Relaxed surfaces of Cu2CdSiO4 (I-42m)

Miller indices refer to the conventional cell with roughly a = 4.7 Å, c = 8.6 Å. A slab's termination, or an adsorbate's site, needn't be the most stable one. Unless it was free, the lattice is the bulk crystal's, which may come from another functional.

A (001) slab (3 Cd, 6 Cu, 12 O and 3 Si atoms), relaxed in r2SCAN with the first 10 atoms held:
24
Lattice="4.7257 0 0 0 4.7257 0 0 0 27.2449" pbc="T T F"
Cu 2.363 0 11.478
Cu 0 2.363 11.478
O 3.783 0.943 12.667
O 0.943 3.783 12.667
Si 0 0 13.622
Cd 2.363 2.363 13.622
O 0.943 0.943 14.578
O 3.783 3.783 14.578
Cu 2.363 0 15.767
Cu 0 2.363 15.767
Cu 0 2.363 7.917
O 3.251 1.376 8.354
O 1.475 3.35 8.354
Si 2.363 2.363 9.321
Cd 0 0 9.381
O 1.434 1.429 10.308
O 3.292 3.297 10.308
O 3.292 1.429 16.937
O 1.434 3.297 16.937
Cd 0 0 17.864
Si 2.363 2.363 17.924
O 1.475 1.376 18.891
O 3.251 3.35 18.891
Cu 0 2.363 19.328

A (001) slab (3 Cd, 6 Cu, 12 O and 3 Si atoms), relaxed in r2SCAN with the first 8 atoms held:
24
Lattice="4.7257 0 0 0 4.7257 0 0 0 26.0559" pbc="T T F"
Cu 2.363 0 11.478
Cu 0 2.363 11.478
O 3.305 1.42 12.667
O 1.42 3.305 12.667
Cd 0 0 13.622
Si 2.363 2.363 13.622
O 1.42 1.42 14.578
O 3.305 3.305 14.578
Cu 2.363 0 7.493
Cu 0 2.363 7.493
O 3.809 0.917 8.216
O 0.917 3.809 8.216
Si 0 0 9.266
Cd 2.363 2.363 9.536
O 0.916 0.916 10.227
O 3.81 3.81 10.227
Cu 2.363 0 15.972
Cu 0 2.363 15.972
O 3.78 0.946 16.816
O 0.946 3.78 16.816
Si 0 0 17.845
Cd 2.363 2.363 18.434
O 0.946 0.946 18.702
O 3.78 3.78 18.702

A (110) slab (4 Cd, 8 Cu, 16 O and 4 Si atoms), relaxed in r2SCAN with the first 12 atoms held:
32
Lattice="5.4365 0 0 -1.3287 5.2717 0 0 0 27.7464" pbc="T T F"
Si 0 0 12.202
O 0.066 1.638 12.202
Cd 2.054 2.636 12.202
O 2.535 4.807 12.202
O -0.575 4.685 13.535
Cu 2.718 0 13.873
Cu -0.664 2.636 13.873
O 2.807 2.049 14.211
Cd 0 0 15.544
O 0.481 2.172 15.544
Si 2.054 2.636 15.544
O 2.12 4.274 15.544
O 2.987 2.452 7.203
Cu 4.681 2.467 7.664
O 0.74 1.97 8.481
Si 2.208 2.688 8.594
Cd -1.145 5.062 8.686
O 2.248 4.32 8.85
O 2.75 1.957 9.979
Cu 1.069 4.884 10.144
Cu 4.328 2.213 10.861
O -0.606 4.646 10.898
O 2.776 2.01 16.848
Cu 0.946 4.849 16.885
Cu 4.451 2.248 17.603
O -0.632 4.593 17.767
O 0.194 1.684 18.897
Cd 2.237 2.427 19.061
Si 0.154 0.052 19.153
O 2.794 4.606 19.265
Cu 1.298 5.103 20.082
O -0.396 5.087 20.543

A (213) slab (7 Cd, 14 Cu, 28 O and 7 Si atoms), relaxed in r2SCAN with the first 22 atoms held:
56
Lattice="5.4365 0 0 2.0539 10.3655 0 0 0 27.0681" pbc="T T F"
O 6.012 3.33 11.267
O 3.317 5.377 11.381
Si 1.329 1.891 11.496
Cu 4.047 3.507 11.921
Cd 1.329 5.123 12.345
O 6.012 7.215 12.288
O 2.901 8.473 12.746
Cu 4.047 6.739 12.77
O 6.012 9.793 12.966
O 1.263 1.475 13.08
Si 6.765 8.355 13.195
Cu 4.047 9.971 13.62
Cd 4.711 1.221 14.045
O 3.958 3.313 13.988
O 6.284 4.571 14.446
Cu 1.993 2.837 14.47
O 3.958 5.891 14.666
O 6.699 7.938 14.78
Si 4.711 4.453 14.895
Cu 1.993 6.069 15.319
Cd 4.711 7.684 15.744
O 3.958 9.776 15.687
O 4.586 8.938 7.329
Cu 2.823 9.276 7.374
O 4.755 0.026 7.585
Si 5.33 10.058 8.205
Cu 0.682 1.096 8.283
O 2.571 1.188 8.32
Cd 3.936 2.784 8.978
O 2.55 4.537 8.983
Cu 6.144 4.761 9.108
O 4.768 5.942 9.204
O 2.51 7.229 9.643
Cu 5.982 7.385 9.59
O 5.526 9.417 9.749
Si 3.255 5.787 9.776
Cd 3.493 8.941 10.57
O 0.665 0.654 10.657
Cu 4.18 0.646 10.937
O 2.905 2.062 11.131
O 4.325 0.598 16.113
Cu 2.022 9.202 16.18
O 4.737 3.932 16.453
Cu 0.613 2.623 16.628
Si 2.864 0.284 16.725
O 2.073 1.651 17.155
O 2.042 5.45 17.306
Cu 5.715 5.982 17.522
Cd 3.1 3.382 17.894
O 4.188 6.975 17.899
O 5.106 9.78 18.122
Cu 6.233 8.321 18.483
Si 2.935 6.097 18.567
Cd 3.109 9.15 18.572
O 3.479 4.823 19.369
O 2.063 7.232 19.365

A (105) slab (7 Cd, 14 Cu, 28 O and 7 Si atoms), relaxed in r2SCAN with the first 22 atoms held:
56
Lattice="4.7257 0 0 -2.3629 12.5686 0 0 0 27.2893" pbc="T T F"
O 1.42 10.801 11.394
Cd 0 7.368 11.624
O 1.42 3.936 11.854
O -1.42 9.029 12.037
Cu 2.363 12.542 12.027
Si 2.363 5.147 12.43
O 3.305 1.265 12.823
Cu 0 10.321 12.833
O 1.42 6.359 13.007
Cd 0 2.926 13.236
O -0.943 12.062 13.466
O 3.305 4.587 13.65
Cu 2.363 8.1 13.64
Si 2.363 0.705 14.043
Cu 0 5.879 14.446
O 0.943 9.392 14.436
O 1.42 1.917 14.619
Cd 2.363 11.053 14.849
O -0.943 7.62 15.079
O 3.305 0.145 15.262
Cu 2.363 3.658 15.252
Si 0 8.832 15.655
Cu 2.341 1.216 8.002
O 0.876 2.285 8.035
O 3.821 0.425 8.718
Cd 1.942 4.152 8.793
Si -0.048 1.719 9.271
Cu 0.107 9.205 9.488
Cu 1.693 6.516 9.643
O -1.3 10.366 9.657
O 3.742 2.993 9.757
O 1.68 8.43 10.038
Cu -0.06 4.874 10.145
Cd -0.011 12.135 10.213
O 0.829 1.202 10.571
Si 2.465 9.689 10.793
Cu 2.59 2.302 11.236
O 3.267 5.774 11.222
O 1.067 5.046 16.007
O -0.917 10.021 16.253
Cu 4.338 1.365 16.433
O 3.934 3.216 16.396
Cd 2.498 6.685 16.613
O 0.952 8.158 16.816
Si 0.105 4.34 17.147
O -2.036 12.29 17.07
O -0.783 5.541 17.838
Cu -0.555 11.24 17.789
Cu 1.308 9.503 17.988
O 0.949 3.676 18.405
Cu 2.487 4.642 18.458
Si 2.051 12.325 18.632
O 3.752 1.228 18.737
Cd 1.694 1.731 18.87
O 1.107 11.043 18.898
O -1.275 12.29 19.451

A (101) slab (6 Cd, 12 Cu, 24 O and 6 Si atoms), relaxed in r2SCAN with the first 18 atoms held:
48
Lattice="5.4365 0 0 -1.3287 8.5121 0 0 0 26.7971" pbc="T T F"
Cd 3.383 0.991 11.329
Cd 0 5.247 11.329
O 2.629 2.932 12.112
O -0.753 7.188 12.112
Cu 0.664 2.303 12.364
Cu 2.718 6.559 12.364
O -0.481 3.902 13.034
O 1.573 8.158 13.034
Si 3.383 3.615 13.399
Si 0 7.871 13.399
O 0.575 0.769 13.763
O 2.629 5.025 13.763
Cu 4.047 0.671 14.433
Cu 0.664 4.927 14.433
O 3.317 2.6 14.685
O -0.066 6.856 14.685
Cd 1.329 1.982 15.468
Cd 3.383 6.238 15.468
Cd 0.826 0.231 7.695
O 4.631 1.797 7.995
O 1.456 6.024 8.016
Cu 2.823 1.994 8.214
Cu -0.309 6.245 8.31
O 1.403 2.924 8.796
O 3.692 7.111 9.028
Si -0.126 2.623 9.243
Si 2.137 6.714 9.305
O 4.64 4.05 9.654
Cu 2.708 3.881 9.813
O 1.39 8.097 9.787
Cu -0.416 8.475 10.388
O -0.108 1.622 10.562
O 2.081 5.667 10.606
O 2.509 8.155 16.17
O 0.569 3.932 16.284
Cu 0.625 7.223 16.552
O 0.844 0.445 16.955
Cu 4.116 3.41 16.958
O 2.934 4.929 17.159
Si 4.73 0.256 17.414
Si 1.39 4.515 17.617
O 4.174 1.713 17.852
O 0.673 5.915 18.063
Cu -1.005 6.486 18.513
Cu 2.631 2.291 18.559
O 3.163 7.793 18.718
O 1.325 3.48 18.846
Cd 0.942 8.241 19.072
